Relaxed structures: Sr2Rh5Zn5

One point defect at a time was put into Sr2Rh5Zn5: Rh-on-Zn antisite (next to 4 Rh and 4 Zn); Sr vacancy (next to 12 Rh and 6 Zn); B interstitial. The perfect cell has 24 atoms. Its lattice was held, and the atoms relaxed.

A neutral Rh-on-Zn antisite (next to 4 Rh and 4 Zn) in Sr2Rh5Zn5 (Pmmm), 24-atom cell, relaxed in r2SCAN:
{"group": "Fmmm", "cell": {"a": 8.033, "b": 11.176, "c": 18.58}, "sites": [["Rh", "4b", 0, 0, 0.5], ["Rh", "8c", 0, 0.25, 0.25], ["Rh", "16m", 0, 0.1224, 0.1237], ["Rh", "16m", 0, 0.1254, 0.3757], ["Sr", "8d", 0.25, 0, 0.25], ["Sr", "8e", 0.25, 0.25, 0], ["Zn", "4a", 0, 0, 0], ["Zn", "16j", 0.25, 0.25, 0.1662], ["Zn", "16n", 0.2471, 0, 0.4141]]}

A neutral Rh-on-Zn antisite (next to 4 Rh and 4 Zn) in Sr2Rh5Zn5 (Pmmm), 24-atom cell, relaxed in PBEsol:
{"group": "Fmmm", "cell": {"a": 8.04, "b": 11.049, "c": 18.407}, "sites": [["Rh", "4b", 0, 0, 0.5], ["Rh", "8c", 0, 0.25, 0.25], ["Rh", "16m", 0, 0.1227, 0.1242], ["Rh", "16m", 0, 0.1257, 0.3759], ["Sr", "8d", 0.25, 0, 0.25], ["Sr", "8e", 0.25, 0.25, 0], ["Zn", "4a", 0, 0, 0], ["Zn", "16j", 0.25, 0.25, 0.1661], ["Zn", "16n", 0.2476, 0, 0.4141]]}

A neutral Sr vacancy (next to 12 Rh and 6 Zn) in Sr2Rh5Zn5 (Pmmm), 24-atom cell, relaxed in r2SCAN:
{"group": "Fmmm", "cell": {"a": 8.033, "b": 11.176, "c": 18.58}, "sites": [["Rh", "8e", 0.25, 0.25, 0], ["Rh", "32p", 0.2398, 0.1245, 0.1267], ["Sr", "4a", 0, 0, 0], ["Sr", "8c", 0, 0.25, 0.25], ["Zn", "8d", 0.25, 0, 0.25], ["Zn", "8i", 0, 0, 0.1638], ["Zn", "8i", 0, 0, 0.3695], ["Zn", "16m", 0, 0.2318, 0.4201]]}

A neutral Sr vacancy (next to 12 Rh and 6 Zn) in Sr2Rh5Zn5 (Pmmm), 24-atom cell, relaxed in PBEsol:
{"group": "Fmmm", "cell": {"a": 8.04, "b": 11.049, "c": 18.407}, "sites": [["Rh", "8e", 0.25, 0.25, 0], ["Rh", "32p", 0.2397, 0.1246, 0.1263], ["Sr", "4a", 0, 0, 0], ["Sr", "8c", 0, 0.25, 0.25], ["Zn", "8d", 0.25, 0, 0.25], ["Zn", "8i", 0, 0, 0.1642], ["Zn", "8i", 0, 0, 0.3688], ["Zn", "16m", 0, 0.2322, 0.42]]}

A neutral B interstitial in Sr2Rh5Zn5 (Pmmm), 24-atom cell, relaxed in r2SCAN:
25
Lattice="-4.0164 5.5879 0 -4.0164 -5.5879 0 -4.0164 0 9.2899" pbc="T T T"
Zn -6.003 -2.817 0.016
Sr -3.915 0.039 0.039
Sr -0.057 0.039 0.039
Zn -4.001 -2.828 1.597
Zn -3.988 2.76 1.597
Rh -6.003 -1.403 2.173
Rh -1.986 1.302 2.199
Rh -6.003 1.378 2.279
Rh -6.003 4.071 2.269
Zn -8.025 -0.08 3.077
Zn -3.981 -0.08 3.077
Sr -7.71 -2.875 4.526
Sr -4.296 -2.875 4.526
Rh -6.003 0.049 4.591
Rh -6.003 5.145 4.692
B -6.003 3.45 5.802
Zn -8.013 0.063 6.192
Zn -3.992 0.063 6.192
Rh -6.003 1.656 6.729
Rh -6.003 -4.061 7.031
Rh -6.003 -1.29 7.011
Rh -10.019 -1.117 7.414
Zn -8.016 -2.695 7.619
Zn -8.006 2.892 7.619
Zn -6.003 -2.777 9.259

A neutral B interstitial in Sr2Rh5Zn5 (Pmmm), 24-atom cell, relaxed in PBEsol:
25
Lattice="-4.0198 5.5243 0 -4.0198 -5.5243 0 -4.0198 0 9.2033" pbc="T T T"
Sr -3.919 0.035 0.036
Sr -0.057 0.035 0.036
Zn -1.988 2.715 0.011
Zn -4.006 -2.796 1.58
Zn -3.99 2.729 1.58
Rh -6.008 -1.382 2.154
Rh -1.988 1.284 2.199
Rh -6.008 1.363 2.265
Rh -6.008 4.027 2.254
Zn -8.031 -0.076 3.048
Zn -3.985 -0.076 3.048
Sr -7.71 -2.833 4.49
Sr -4.305 -2.833 4.49
Rh -6.008 0.042 4.547
Rh -6.008 5.119 4.649
B -6.008 3.397 5.721
Zn -8.02 0.063 6.136
Zn -3.995 0.063 6.136
Rh -6.008 1.621 6.682
Rh -6.008 -4.01 6.942
Rh -6.008 -1.269 6.941
Rh -10.028 -1.104 7.338
Zn -8.023 -2.664 7.551
Zn -8.013 2.86 7.551
Zn -10.028 2.772 9.173
